Relaxed structures: P63/mmc Ta3AlC2(0001) on P-3m1 PtSe2(0001)

13 cells of Ta3AlC2(0001) on 9 of PtSe2(0001), with [52-70] along [11-20]; the film is strained by +0.7% and +0.7% in the plane and −0.4% along its normal. The learned potential PET-MAD placed the film on the substrate, for up to three pairs of terminations. DFT then relaxed up to 6 Å on each side of the interface, with the rest of the substrate held and the rest of the film rigid, and the same atoms of each slab alone.

The interface (26 Al, 52 C, 27 Pt, 54 Se and 78 Ta atoms), relaxed in r2SCAN+rVV10:
237
Lattice="11.1908 0 0 -5.5954 9.6915 0 0 0 46.08" pbc="T T F"
Se 1.87 1.076 6.985
Se 5.601 1.076 6.985
Se 9.331 1.076 6.985
Se 0.005 4.306 6.985
Se 3.736 4.306 6.985
Se 7.466 4.306 6.985
Se -1.86 7.537 6.985
Se 1.871 7.537 6.985
Se 5.601 7.537 6.985
Pt -1.86 3.229 8.29
Pt 1.87 3.229 8.29
Pt 5.601 3.229 8.29
Pt -3.725 6.46 8.29
Pt 0.005 6.46 8.29
Pt 3.736 6.46 8.29
Pt -5.59 9.691 8.29
Pt -1.86 9.691 8.29
Pt 1.87 9.691 8.29
Se 0.003 2.152 9.577
Se 3.733 2.152 9.577
Se 7.463 2.152 9.577
Se -1.863 5.383 9.577
Se 1.868 5.383 9.577
Se 5.598 5.383 9.577
Se -3.728 8.614 9.577
Se 0.003 8.614 9.577
Se 3.733 8.614 9.577
Se 1.865 1.077 12.277
Se 5.595 1.077 12.277
Se 9.326 1.077 12.277
Se 0 4.307 12.277
Se 3.73 4.307 12.277
Se 7.461 4.307 12.277
Se -1.865 7.538 12.277
Se 1.865 7.538 12.277
Se 5.595 7.538 12.277
Pt 0 0 13.579
Pt 3.73 0 13.579
Pt 7.461 0 13.579
Pt -1.865 3.231 13.579
Pt 1.865 3.231 13.579
Pt 5.595 3.231 13.579
Pt -3.73 6.461 13.579
Pt 0 6.461 13.579
Pt 3.73 6.461 13.579
Se 0 2.154 14.882
Se 3.73 2.154 14.882
Se 7.461 2.154 14.882
Se -1.865 5.384 14.882
Se 1.865 5.384 14.882
Se 5.595 5.384 14.882
Se -3.73 8.615 14.882
Se 0 8.615 14.882
Se 3.73 8.615 14.882
Se 9.259 1.101 17.331
Se 0.008 4.21 17.319
Se 3.743 4.245 17.293
Se 7.541 4.355 17.321
Se 1.818 7.563 17.295
Se 5.656 7.556 17.303
Se 1.861 0.975 17.491
Se 5.517 1.125 17.494
Se -1.777 7.574 17.49
Pt 3.733 6.456 18.476
Pt 7.468 0.003 18.607
Pt 1.857 3.223 18.598
Pt 9.328 3.222 18.607
Pt 5.595 3.297 18.604
Pt -3.713 6.447 18.614
Pt 0.069 6.426 18.606
Pt 5.555 9.635 18.631
Pt -1.863 9.686 18.895
Se 1.946 5.376 19.866
Se 5.555 5.449 19.874
Se 3.691 8.538 19.875
Se -0.217 1.947 20.205
Se 7.385 2.427 20.201
Se -1.585 5.292 20.186
Se 3.385 2.107 20.32
Se -3.528 8.352 20.317
Se 0.126 8.92 20.318
Ta -1.877 9.685 22.238
Ta 6.719 0.743 22.325
Ta 1.569 2.213 22.324
Ta -2.723 6.713 22.318
Ta 9.759 1.481 22.424
Ta 4.576 2.974 22.394
Ta 7.585 3.711 22.423
Ta -0.587 4.483 22.419
Ta 2.417 5.23 22.393
Ta 5.439 5.937 22.395
Ta 0.281 7.451 22.395
Ta 3.313 8.196 22.396
Ta -4.886 8.934 22.396
C 2 0.494 23.575
C 5.016 1.235 23.577
C 8.022 1.995 23.618
C -0.165 2.717 23.618
C 2.866 3.463 23.591
C 5.886 4.227 23.619
C -2.29 4.959 23.617
C 0.713 5.694 23.619
C 3.724 6.454 23.615
C 6.742 7.209 23.593
C -1.446 7.945 23.573
C 1.56 8.692 23.592
C 4.569 9.44 23.621
Ta 8.432 0.24 24.91
Ta 0.269 0.983 24.917
Ta 3.297 1.722 24.889
Ta 6.309 2.488 24.918
Ta 9.318 3.225 24.943
Ta 1.153 3.948 24.904
Ta 4.167 4.717 24.908
Ta 7.179 5.483 24.909
Ta -1.004 6.198 24.914
Ta 1.996 6.941 24.906
Ta 5.007 7.705 24.909
Ta -3.156 8.454 24.887
Ta -0.164 9.19 24.89
C 6.721 0.738 26.218
C 9.746 1.476 26.221
C 1.578 2.22 26.218
C 4.575 2.969 26.218
C 7.59 3.728 26.221
C -0.573 4.47 26.22
C 2.434 5.209 26.225
C 5.445 5.961 26.225
C -2.728 6.716 26.218
C 0.277 7.459 26.218
C 3.289 8.193 26.224
C -4.875 8.937 26.218
C -1.872 9.686 26.21
Ta 2.002 0.491 27.473
Ta 5.015 1.237 27.473
Ta 8.028 1.982 27.473
Ta -0.15 2.728 27.473
Ta 2.863 3.473 27.473
Ta 5.876 4.219 27.473
Ta -2.302 4.964 27.473
Ta 0.711 5.71 27.473
Ta 3.724 6.455 27.473
Ta 6.737 7.201 27.473
Ta -1.441 7.946 27.473
Ta 1.572 8.692 27.473
Ta 4.585 9.437 27.473
Al 8.46 0.242 29.686
Al 0.282 0.988 29.686
Al 3.294 1.733 29.686
Al 6.307 2.479 29.686
Al 9.32 3.224 29.686
Al 1.142 3.97 29.686
Al 4.155 4.715 29.686
Al 7.168 5.461 29.686
Al -1.01 6.206 29.686
Al 2.003 6.952 29.686
Al 5.016 7.697 29.686
Al -3.162 8.443 29.686
Al -0.149 9.188 29.686
Ta 2.004 0.491 31.898
Ta 5.016 1.236 31.898
Ta 8.03 1.982 31.898
Ta -0.148 2.727 31.898
Ta 2.865 3.473 31.898
Ta 5.877 4.218 31.898
Ta -2.3 4.964 31.898
Ta 0.712 5.709 31.898
Ta 3.725 6.455 31.898
Ta 6.738 7.2 31.898
Ta -1.44 7.946 31.898
Ta 1.573 8.691 31.898
Ta 4.586 9.437 31.898
C 6.738 0.739 33.152
C 9.751 1.485 33.152
C 1.573 2.23 33.152
C 4.586 2.976 33.152
C 7.599 3.721 33.152
C -0.579 4.467 33.152
C 2.434 5.212 33.152
C 5.447 5.958 33.152
C -2.731 6.703 33.152
C 0.282 7.449 33.152
C 3.295 8.194 33.152
C -4.883 8.94 33.152
C -1.871 9.685 33.152
Ta 8.46 0.242 34.455
Ta 0.282 0.988 34.455
Ta 3.295 1.733 34.455
Ta 6.308 2.478 34.455
Ta 9.32 3.224 34.455
Ta 1.143 3.969 34.455
Ta 4.156 4.715 34.455
Ta 7.168 5.46 34.455
Ta -1.01 6.206 34.455
Ta 2.003 6.952 34.455
Ta 5.016 7.697 34.455
Ta -3.162 8.443 34.455
Ta -0.149 9.188 34.455
C 2.003 0.489 35.758
C 5.016 1.234 35.758
C 8.029 1.98 35.758
C -0.149 2.725 35.758
C 2.864 3.471 35.758
C 5.877 4.216 35.758
C -2.301 4.962 35.758
C 0.712 5.707 35.758
C 3.725 6.453 35.758
C 6.738 7.198 35.758
C -1.44 7.944 35.758
C 1.573 8.69 35.758
C 4.585 9.435 35.758
Ta 6.736 0.737 36.987
Ta 9.748 1.482 36.987
Ta 1.571 2.228 36.987
Ta 4.583 2.973 36.987
Ta 7.596 3.719 36.987
Ta -0.582 4.464 36.987
Ta 2.431 5.21 36.987
Ta 5.444 5.955 36.987
Ta -2.734 6.701 36.987
Ta 0.279 7.446 36.987
Ta 3.292 8.192 36.987
Ta -4.886 8.937 36.987
Ta -1.873 9.683 36.987
Al 8.467 0.243 39.171
Al 0.289 0.988 39.171
Al 3.302 1.734 39.171
Al 6.315 2.479 39.171
Al -1.863 3.225 39.171
Al 1.15 3.97 39.171
Al 4.163 4.716 39.171
Al 7.176 5.461 39.171
Al -1.002 6.207 39.171
Al 2.011 6.952 39.171
Al 5.024 7.698 39.171
Al -3.154 8.443 39.171
Al -0.141 9.189 39.171

The strained slab of P63/mmc Ta3AlC2(0001) alone (26 Al, 52 C and 78 Ta atoms), relaxed in r2SCAN+rVV10:
156
Lattice="11.1908 0 0 -5.5954 9.6915 0 0 0 30.24" pbc="T T F"
Ta 6.723 0.742 6.762
Ta 9.736 1.488 6.762
Ta 1.558 2.233 6.762
Ta 4.571 2.979 6.762
Ta 7.584 3.724 6.762
Ta -0.594 4.47 6.762
Ta 2.419 5.215 6.762
Ta 5.432 5.961 6.762
Ta -2.746 6.706 6.762
Ta 0.267 7.451 6.762
Ta 3.28 8.197 6.762
Ta -4.898 8.942 6.762
Ta -1.885 9.688 6.762
C 1.992 0.493 7.938
C 5.005 1.238 7.938
C 8.018 1.984 7.938
C -0.16 2.729 7.938
C 2.853 3.475 7.938
C 5.866 4.22 7.938
C -2.312 4.966 7.938
C 0.701 5.712 7.938
C 3.714 6.457 7.937
C 6.727 7.202 7.938
C -1.451 7.947 7.938
C 1.561 8.693 7.938
C 4.575 9.439 7.938
Ta 8.449 0.246 9.25
Ta 0.271 0.992 9.251
Ta 3.284 1.736 9.25
Ta 6.297 2.482 9.251
Ta 9.31 3.228 9.251
Ta 1.131 3.973 9.25
Ta 4.145 4.72 9.251
Ta 7.158 5.464 9.25
Ta -1.021 6.21 9.251
Ta 1.994 6.955 9.251
Ta 5.004 7.701 9.251
Ta -3.172 8.447 9.251
Ta -0.16 9.193 9.251
C 6.728 0.741 10.577
C 9.741 1.487 10.577
C 1.563 2.232 10.577
C 4.576 2.978 10.577
C 7.589 3.723 10.577
C -0.589 4.469 10.577
C 2.424 5.214 10.577
C 5.437 5.96 10.577
C -2.741 6.705 10.577
C 0.272 7.451 10.577
C 3.285 8.196 10.578
C -4.893 8.941 10.577
C -1.88 9.687 10.578
Ta 1.997 0.489 11.812
Ta 5.01 1.235 11.812
Ta 8.023 1.98 11.812
Ta -0.155 2.726 11.812
Ta 2.858 3.471 11.812
Ta 5.871 4.217 11.812
Ta -2.307 4.962 11.812
Ta 0.706 5.708 11.812
Ta 3.719 6.453 11.812
Ta 6.732 7.199 11.812
Ta -1.446 7.944 11.812
Ta 1.567 8.69 11.812
Ta 4.58 9.435 11.812
Al 8.455 0.24 14.024
Al 0.277 0.986 14.024
Al 3.29 1.731 14.024
Al 6.303 2.477 14.024
Al 9.316 3.222 14.024
Al 1.138 3.968 14.024
Al 4.151 4.713 14.024
Al 7.164 5.459 14.024
Al -1.014 6.204 14.024
Al 1.998 6.95 14.024
Al 5.011 7.695 14.024
Al -3.167 8.441 14.024
Al -0.154 9.186 14.024
Ta 1.999 0.489 16.237
Ta 5.012 1.234 16.237
Ta 8.025 1.98 16.237
Ta -0.153 2.725 16.237
Ta 2.86 3.471 16.237
Ta 5.873 4.216 16.237
Ta -2.305 4.962 16.237
Ta 0.708 5.707 16.237
Ta 3.721 6.453 16.237
Ta 6.734 7.198 16.237
Ta -1.444 7.944 16.237
Ta 1.568 8.689 16.237
Ta 4.581 9.435 16.237
C 6.733 0.737 17.491
C 9.746 1.483 17.491
C 1.568 2.228 17.491
C 4.581 2.974 17.491
C 7.594 3.719 17.491
C -0.584 4.465 17.491
C 2.429 5.21 17.491
C 5.442 5.956 17.491
C -2.736 6.701 17.491
C 0.277 7.447 17.491
C 3.29 8.192 17.491
C -4.888 8.938 17.491
C -1.875 9.683 17.491
Ta 8.455 0.24 18.793
Ta 0.277 0.985 18.793
Ta 3.29 1.731 18.793
Ta 6.303 2.477 18.793
Ta 9.316 3.222 18.793
Ta 1.138 3.967 18.793
Ta 4.151 4.713 18.793
Ta 7.164 5.458 18.793
Ta -1.014 6.204 18.793
Ta 1.999 6.949 18.793
Ta 5.012 7.695 18.793
Ta -3.166 8.441 18.793
Ta -0.153 9.186 18.793
C 1.998 0.487 20.097
C 5.011 1.232 20.097
C 8.024 1.978 20.097
C -0.154 2.724 20.097
C 2.859 3.469 20.097
C 5.872 4.215 20.097
C -2.306 4.96 20.097
C 0.707 5.705 20.097
C 3.72 6.451 20.097
C 6.733 7.196 20.097
C -1.445 7.942 20.097
C 1.568 8.688 20.097
C 4.581 9.433 20.097
Ta 6.731 0.735 21.326
Ta 9.744 1.48 21.326
Ta 1.566 2.226 21.326
Ta 4.579 2.971 21.326
Ta 7.592 3.717 21.326
Ta -0.586 4.462 21.326
Ta 2.427 5.208 21.326
Ta 5.439 5.953 21.326
Ta -2.738 6.699 21.326
Ta 0.275 7.444 21.326
Ta 3.288 8.19 21.326
Ta -4.891 8.935 21.326
Ta -1.878 9.681 21.326
Al 8.463 0.241 23.51
Al 0.285 0.986 23.51
Al 3.298 1.732 23.51
Al 6.31 2.477 23.51
Al 9.323 3.223 23.51
Al 1.146 3.968 23.51
Al 4.158 4.714 23.51
Al 7.171 5.459 23.51
Al -1.007 6.205 23.51
Al 2.006 6.95 23.51
Al 5.019 7.696 23.51
Al -3.159 8.441 23.51
Al -0.146 9.187 23.51

The interface (26 Al, 52 C, 27 Pt, 54 Se and 78 Ta atoms), relaxed in r2SCAN+rVV10:
237
Lattice="11.1908 0 0 -5.5954 9.6915 0 0 0 46.08" pbc="T T F"
Se 1.87 1.076 6.989
Se 5.601 1.076 6.989
Se 9.331 1.076 6.989
Se 0.005 4.306 6.989
Se 3.736 4.306 6.989
Se 7.466 4.306 6.989
Se -1.86 7.537 6.989
Se 1.871 7.537 6.989
Se 5.601 7.537 6.989
Pt -1.86 3.229 8.294
Pt 1.87 3.229 8.294
Pt 5.601 3.229 8.294
Pt -3.725 6.46 8.294
Pt 0.005 6.46 8.294
Pt 3.736 6.46 8.294
Pt -5.59 9.691 8.294
Pt -1.86 9.691 8.294
Pt 1.87 9.691 8.294
Se 0.003 2.152 9.581
Se 3.733 2.152 9.581
Se 7.463 2.152 9.581
Se -1.863 5.383 9.581
Se 1.868 5.383 9.581
Se 5.598 5.383 9.581
Se -3.728 8.614 9.581
Se 0.003 8.614 9.581
Se 3.733 8.614 9.581
Se 1.865 1.077 12.281
Se 5.595 1.077 12.281
Se 9.326 1.077 12.281
Se 0 4.307 12.281
Se 3.73 4.307 12.281
Se 7.461 4.307 12.281
Se -1.865 7.538 12.281
Se 1.865 7.538 12.281
Se 5.595 7.538 12.281
Pt 0 0 13.583
Pt 3.73 0 13.583
Pt 7.461 0 13.583
Pt -1.865 3.231 13.583
Pt 1.865 3.231 13.583
Pt 5.595 3.231 13.583
Pt -3.73 6.461 13.583
Pt 0 6.461 13.583
Pt 3.73 6.461 13.583
Se 0 2.154 14.886
Se 3.73 2.154 14.886
Se 7.461 2.154 14.886
Se -1.865 5.384 14.886
Se 1.865 5.384 14.886
Se 5.595 5.384 14.886
Se -3.73 8.615 14.886
Se 0 8.615 14.886
Se 3.73 8.615 14.886
Se 7.492 4.346 17.348
Se 5.546 7.526 17.348
Se 1.814 1.131 17.4
Se 9.423 1.084 17.391
Se -0.021 4.211 17.39
Se 3.767 4.271 17.354
Se 5.642 1.005 17.492
Se 1.786 7.532 17.496
Se -1.82 7.59 17.503
Pt 1.861 3.237 18.672
Pt 5.624 3.213 18.681
Pt 9.328 3.205 18.669
Pt -0.024 6.449 18.747
Pt 3.714 6.441 18.682
Pt -3.727 6.473 18.686
Pt -5.572 9.683 18.677
Pt 1.891 9.66 18.735
Pt 3.76 0.013 18.751
Se 5.598 5.378 19.936
Se 3.729 2.145 20.113
Se 7.522 2.209 20.073
Se 1.892 5.302 20.069
Se -1.85 5.372 20.13
Se -3.809 8.619 20.076
Se 3.724 8.597 20.1
Se 0 2.145 20.272
Se -0.033 8.629 20.601
Al 9.877 0.959 22.295
Al 1.709 1.644 22.292
Al -0.415 3.917 22.283
Al 6.813 0.19 22.42
Al 4.669 2.343 22.398
Al 7.736 3.115 22.38
Al 2.534 4.676 22.38
Al 5.589 5.399 22.384
Al -2.501 6.141 22.399
Al 0.458 6.935 22.422
Al 3.398 7.72 22.394
Al -4.696 8.394 22.381
Al -1.716 9.08 22.426
Ta 0.418 0.429 24.487
Ta 3.429 1.159 24.523
Ta 6.441 1.923 24.52
Ta 9.473 2.678 24.486
Ta 1.292 3.403 24.485
Ta 4.297 4.155 24.489
Ta 7.319 4.901 24.49
Ta -0.843 5.648 24.519
Ta 2.156 6.405 24.521
Ta 5.161 7.143 24.49
Ta -3.01 7.875 24.524
Ta 3.002 9.397 24.516
Ta -0.003 8.632 24.603
C 5.15 0.688 25.794
C 8.17 1.438 25.775
C -0.007 2.169 25.761
C 3.005 2.913 25.769
C 6.016 3.668 25.769
C -2.156 4.409 25.768
C 0.865 5.147 25.776
C 3.874 5.896 25.769
C 6.874 6.637 25.77
C -1.301 7.376 25.795
C 1.728 8.137 25.793
C 4.724 8.882 25.767
C -3.461 9.618 25.777
Ta 6.881 0.187 27.091
Ta 9.89 0.929 27.076
Ta 1.712 1.67 27.077
Ta 4.726 2.418 27.075
Ta 7.743 3.167 27.074
Ta -0.435 3.909 27.076
Ta 2.577 4.65 27.073
Ta 5.589 5.399 27.074
Ta -2.59 6.145 27.074
Ta 0.427 6.888 27.091
Ta 3.435 7.638 27.074
Ta -4.747 8.382 27.075
Ta -1.735 9.126 27.092
C 0.423 0.429 28.381
C 3.436 1.174 28.381
C 6.449 1.92 28.381
C 9.462 2.665 28.381
C 1.284 3.411 28.381
C 4.297 4.156 28.381
C 7.309 4.902 28.381
C -0.868 5.647 28.381
C 2.145 6.393 28.381
C 5.157 7.138 28.381
C -3.021 7.884 28.381
C -0.008 8.629 28.381
C 3.005 9.375 28.381
Ta 5.158 0.677 29.635
Ta 8.17 1.423 29.635
Ta -0.007 2.168 29.635
Ta 3.005 2.914 29.635
Ta 6.018 3.659 29.635
Ta -2.16 4.405 29.635
Ta 0.853 5.15 29.635
Ta 3.866 5.896 29.635
Ta 6.879 6.641 29.635
Ta -1.299 7.387 29.635
Ta 1.714 8.132 29.635
Ta 4.727 8.878 29.635
Ta -3.451 9.623 29.635
Al 6.88 0.181 31.846
Al 9.893 0.927 31.846
Al 1.716 1.672 31.846
Al 4.728 2.418 31.846
Al 7.741 3.163 31.846
Al -0.437 3.909 31.846
Al 2.576 4.654 31.846
Al 5.589 5.4 31.846
Al -2.589 6.145 31.846
Al 0.424 6.891 31.846
Al 3.437 7.636 31.846
Al -4.741 8.382 31.846
Al -1.728 9.127 31.846
Ta 5.157 0.677 34.058
Ta 8.17 1.422 34.058
Ta -0.007 2.168 34.058
Ta 3.005 2.913 34.058
Ta 6.018 3.659 34.058
Ta -2.16 4.404 34.058
Ta 0.853 5.15 34.058
Ta 3.866 5.895 34.058
Ta 6.879 6.641 34.058
Ta -1.299 7.386 34.058
Ta 1.714 8.132 34.058
Ta 4.727 8.877 34.058
Ta -3.451 9.623 34.058
C 0.424 0.43 35.3
C 3.437 1.176 35.3
C 6.45 1.921 35.3
C 9.463 2.667 35.3
C 1.285 3.413 35.3
C 4.298 4.158 35.3
C 7.311 4.904 35.3
C -0.867 5.649 35.3
C 2.146 6.395 35.3
C 5.159 7.14 35.3
C -3.019 7.886 35.3
C -0.006 8.631 35.3
C 3.007 9.377 35.3
Ta 6.879 0.187 36.614
Ta 9.892 0.932 36.614
Ta 1.714 1.678 36.614
Ta 4.727 2.423 36.614
Ta 7.74 3.169 36.614
Ta -0.438 3.914 36.614
Ta 2.575 4.66 36.614
Ta 5.588 5.405 36.614
Ta -2.59 6.151 36.614
Ta 0.423 6.896 36.614
Ta 3.436 7.642 36.614
Ta -4.742 8.387 36.614
Ta -1.729 9.133 36.614
C 5.155 0.682 37.914
C 8.168 1.428 37.914
C -0.01 2.173 37.914
C 3.003 2.919 37.914
C 6.016 3.664 37.914
C -2.162 4.41 37.914
C 0.851 5.155 37.914
C 3.864 5.901 37.914
C 6.877 6.646 37.914
C -1.301 7.392 37.914
C 1.712 8.137 37.914
C 4.724 8.883 37.914
C -3.453 9.628 37.914
Ta 0.419 0.433 39.14
Ta 3.432 1.179 39.14
Ta 6.444 1.924 39.14
Ta 9.457 2.67 39.14
Ta 1.279 3.415 39.14
Ta 4.292 4.161 39.14
Ta 7.305 4.906 39.14
Ta -0.873 5.652 39.14
Ta 2.14 6.397 39.14
Ta 5.153 7.143 39.14
Ta -3.025 7.888 39.14
Ta -0.012 8.634 39.14
Ta 3.001 9.379 39.14

The strained slab of P63/mmc Ta3AlC2(0001) alone (26 Al, 52 C and 78 Ta atoms), relaxed in r2SCAN+rVV10:
156
Lattice="11.1908 0 0 -5.5954 9.6915 0 0 0 30.24" pbc="T T F"
Al 6.877 0.174 6.676
Al 9.891 0.92 6.675
Al 1.712 1.666 6.676
Al 4.725 2.411 6.676
Al 7.738 3.157 6.676
Al -0.439 3.902 6.676
Al 2.573 4.647 6.676
Al 5.587 5.393 6.676
Al -2.592 6.138 6.676
Al 0.422 6.884 6.676
Al 3.434 7.629 6.676
Al -4.744 8.375 6.676
Al -1.73 9.121 6.676
Ta 0.424 0.428 8.881
Ta 3.437 1.174 8.881
Ta 6.45 1.919 8.881
Ta 9.463 2.665 8.88
Ta 1.285 3.41 8.881
Ta 4.298 4.156 8.881
Ta 7.311 4.901 8.881
Ta -0.867 5.647 8.881
Ta 2.146 6.392 8.881
Ta 5.159 7.138 8.881
Ta -3.019 7.883 8.881
Ta -0.006 8.629 8.881
Ta 3.007 9.374 8.88
C 5.156 0.677 10.137
C 8.169 1.422 10.137
C -0.009 2.168 10.137
C 3.004 2.913 10.137
C 6.017 3.659 10.137
C -2.161 4.404 10.137
C 0.852 5.15 10.138
C 3.865 5.895 10.137
C 6.877 6.641 10.137
C -1.3 7.386 10.137
C 1.713 8.132 10.137
C 4.725 8.877 10.138
C -3.452 9.623 10.137
Ta 6.877 0.181 11.45
Ta 9.889 0.927 11.45
Ta 1.712 1.672 11.45
Ta 4.724 2.418 11.45
Ta 7.738 3.163 11.45
Ta -0.441 3.908 11.45
Ta 2.573 4.654 11.45
Ta 5.585 5.4 11.45
Ta -2.593 6.145 11.45
Ta 0.42 6.891 11.45
Ta 3.433 7.636 11.45
Ta -4.745 8.382 11.45
Ta -1.732 9.127 11.45
C 0.421 0.428 12.746
C 3.434 1.174 12.746
C 6.447 1.919 12.746
C 9.46 2.665 12.746
C 1.282 3.41 12.746
C 4.295 4.156 12.746
C 7.308 4.901 12.746
C -0.87 5.647 12.746
C 2.143 6.392 12.746
C 5.156 7.138 12.746
C -3.022 7.883 12.746
C -0.009 8.629 12.746
C 3.004 9.374 12.746
Ta 5.156 0.677 14
Ta 8.169 1.422 14
Ta -0.009 2.168 14
Ta 3.004 2.913 14
Ta 6.016 3.659 14
Ta -2.161 4.404 14
Ta 0.851 5.15 14
Ta 3.864 5.895 14
Ta 6.877 6.641 14
Ta -1.3 7.386 14
Ta 1.712 8.132 14
Ta 4.725 8.877 14
Ta -3.453 9.623 14
Al 6.879 0.181 16.211
Al 9.892 0.926 16.211
Al 1.714 1.672 16.211
Al 4.727 2.417 16.211
Al 7.739 3.163 16.211
Al -0.438 3.908 16.211
Al 2.575 4.654 16.211
Al 5.587 5.399 16.211
Al -2.591 6.145 16.211
Al 0.422 6.89 16.211
Al 3.435 7.636 16.211
Al -4.743 8.381 16.211
Al -1.73 9.127 16.211
Ta 5.156 0.676 18.423
Ta 8.169 1.422 18.423
Ta -0.009 2.167 18.423
Ta 3.004 2.913 18.423
Ta 6.017 3.658 18.423
Ta -2.161 4.404 18.423
Ta 0.852 5.149 18.423
Ta 3.865 5.895 18.423
Ta 6.877 6.64 18.423
Ta -1.3 7.386 18.423
Ta 1.712 8.131 18.423
Ta 4.725 8.877 18.423
Ta -3.453 9.622 18.423
C 0.422 0.43 19.665
C 3.435 1.175 19.665
C 6.448 1.921 19.665
C 9.461 2.667 19.665
C 1.283 3.412 19.665
C 4.296 4.157 19.665
C 7.309 4.903 19.665
C -0.869 5.649 19.665
C 2.144 6.394 19.665
C 5.157 7.139 19.665
C -3.021 7.885 19.665
C -0.008 8.63 19.665
C 3.005 9.376 19.665
Ta 6.878 0.186 20.979
Ta 9.89 0.932 20.979
Ta 1.712 1.677 20.979
Ta 4.725 2.423 20.979
Ta 7.738 3.168 20.979
Ta -0.44 3.914 20.979
Ta 2.573 4.659 20.979
Ta 5.586 5.405 20.979
Ta -2.592 6.15 20.979
Ta 0.421 6.896 20.979
Ta 3.434 7.641 20.979
Ta -4.744 8.387 20.979
Ta -1.731 9.132 20.979
C 5.153 0.681 22.279
C 8.166 1.427 22.279
C -0.012 2.172 22.279
C 3.001 2.918 22.279
C 6.014 3.663 22.279
C -2.164 4.409 22.279
C 0.849 5.154 22.279
C 3.862 5.9 22.279
C 6.875 6.646 22.279
C -1.303 7.391 22.279
C 1.71 8.136 22.279
C 4.723 8.882 22.279
C -3.455 9.628 22.279
Ta 0.417 0.433 23.505
Ta 3.43 1.178 23.505
Ta 6.443 1.924 23.505
Ta 9.456 2.669 23.505
Ta 1.278 3.415 23.505
Ta 4.291 4.16 23.505
Ta 7.304 4.906 23.505
Ta -0.874 5.651 23.505
Ta 2.139 6.397 23.505
Ta 5.151 7.142 23.505
Ta -3.027 7.888 23.505
Ta -0.014 8.633 23.505
Ta 2.999 9.379 23.505
